Relaxed surfaces of SbBi3Y4 (Pm-3m)

Miller indices refer to the conventional cell with roughly a = 6.2 Å. A slab's termination, or an adsorbate's site, needn't be the most stable one. Unless it was free, the lattice is the bulk crystal's, which may come from another functional.

A (100) slab (6 Bi, 2 Sb and 8 Y atoms), relaxed in r2SCAN+rVV10 with the first 8 atoms held:
16
Lattice="6.2655 0 0 0 6.2655 0 0 0 24.6983" pbc="T T F"
Y 0 0 10.783
Bi 3.133 0 10.783
Bi 0 3.133 10.783
Y 3.133 3.133 10.783
Sb 0 0 13.916
Y 3.133 0 13.916
Y 0 3.133 13.916
Bi 3.133 3.133 13.916
Bi 3.133 3.133 7.482
Sb 0 0 7.614
Y 3.133 0 7.746
Y 0 3.133 7.746
Y 0 0 16.903
Y 3.133 3.133 16.954
Bi 3.133 0 17.182
Bi 0 3.133 17.182

A (310) slab (18 Bi, 6 Sb and 24 Y atoms), relaxed in r2SCAN+rVV10 with the first 20 atoms held:
48
Lattice="6.2655 0 0 0 19.8133 0 0 0 29.1693" pbc="T T F"
Sb 0 1.981 12.603
Y 3.133 1.981 12.603
Bi 0 11.888 12.603
Y 3.133 11.888 12.603
Y 0 8.916 13.594
Bi 3.133 8.916 13.594
Y 0 18.823 13.594
Bi 3.133 18.823 13.594
Bi 0 5.944 14.585
Y 3.133 5.944 14.585
Sb 0 15.851 14.585
Y 3.133 15.851 14.585
Y 0 2.972 15.575
Bi 3.133 2.972 15.575
Y 0 12.879 15.575
Bi 3.133 12.879 15.575
Bi 0 0 16.566
Y 3.133 0 16.566
Sb 0 9.907 16.566
Y 3.133 9.907 16.566
Bi 3.133 16.724 7.558
Y 0 16.507 7.94
Sb 0 13.654 8.657
Y 3.133 13.805 8.77
Bi 3.133 10.775 9.496
Y 0 10.799 9.769
Sb 0 7.838 10.594
Y 3.133 17.623 10.57
Bi 0 17.94 10.589
Y 3.133 7.908 10.727
Bi 3.133 4.866 11.456
Y 0 14.862 11.619
Y 0 4.942 11.723
Bi 3.133 14.812 11.674
Y 0 16.818 17.406
Bi 3.133 6.985 17.497
Y 0 6.968 17.567
Bi 3.133 16.913 17.695
Sb 0 3.951 18.504
Y 3.133 13.866 18.452
Y 3.133 4.159 18.563
Bi 0 13.964 18.672
Y 0 10.936 19.37
Bi 3.133 10.978 19.655
Y 3.133 7.941 20.419
Bi 0 8.116 20.648
Y 0 5.16 21.188
Bi 3.133 4.981 21.579
